Crystal record: VZnCd2Al3 (C2/m)

This crystal was built from VZn3Ga3 (R-3m; itself a constructed crystal) by replacing 66.7% of the Zn by Cd in an ordered pattern, then replacing Ga by Al.

How was it computed?
The geometry is from PBEsol (420 eV cutoff) under symmetry constraints. Single-point runs followed with the hybrid HSE12. Values from the machine-learned potential SevenNet-l3i5 follow a separate relaxation.

Computing times, on virtual CPUs of a shared AMD EPYC server
Method | k-points | One run
PBEsol | 8×8×8 | 65 s on 1 CPU
r2SCAN | 8×8×8 | 49 s on 1 CPU
HSE06 | 7×7×7 | 71 s on 6 CPUs
HSE12 | 7×7×7 | 50 s on 6 CPUs
SevenNet-l3i5 | n/a | under 1 s on 1 CPU
PBEsol+DMFT (w2dynamics) | 8×8×8 | not given
One run is the wall time to compute the 7-atom cell from scratch, at fixed geometry with those k-points, plus any analysis of its bands, orbitals and charges, which differs between methods. DMFT's k-points and times are for primitive cells, which can have fewer atoms, and one run covers its bands and all the iterations of its loop.

HSE12 tends to make a metal's bands too wide and its moments too large, so a GGA is often nearer to measurement. HSE12 is a refit of the screened hybrid HSE06, with more exact exchange. The density of states is a broadened average over interpolated bands, and can be 20% or more from the value at the Fermi level itself.

Where are the atoms?
The crystal is monoclinic (C2/m). Its primitive cell in fractional coordinates:
a, b, c = 5.715, 5.684, 5.715 Å; α, β, γ = 56.8°, 58.05°, 56.8°
V 0 0 0
Cd 0 0 0.5
Cd 0.5 0 0
Zn 0 0.5 0
Al 0.5 0.5 0
Al 0 0.5 0.5
Al 0.5 0 0.5

What is known of its stability?
At 0 K, PBEsol finds no imaginary vibration at the zone centre.

What does the calculation predict?
Property | PBEsol | SevenNet-l3i5 | HSE12
Formation energy (eV/atom) | 0.001 | −0.019 | n/a
Volume per atom (Å³) | 17.54 | 18.13 | n/a
Bulk modulus (GPa) | n/a | 99 | n/a
Density of states at E_F (states/eV per atom) | 0.32 | n/a | 0.24
Highest phonon at Γ (cm⁻¹) | 384 | 357 | n/a

It has no band gap in PBEsol. It has none in HSE06 or HSE12 either. Dynamical mean-field theory (PBEsol+DMFT in w2dynamics; U = 4.9 eV and J = 0.64 eV on V d) describes the paramagnet at 600 K. Such results depend on U and J. The paramagnet is a Fermi liquid. It has a mass enhancement of 1.2 and no large unscreened d moment.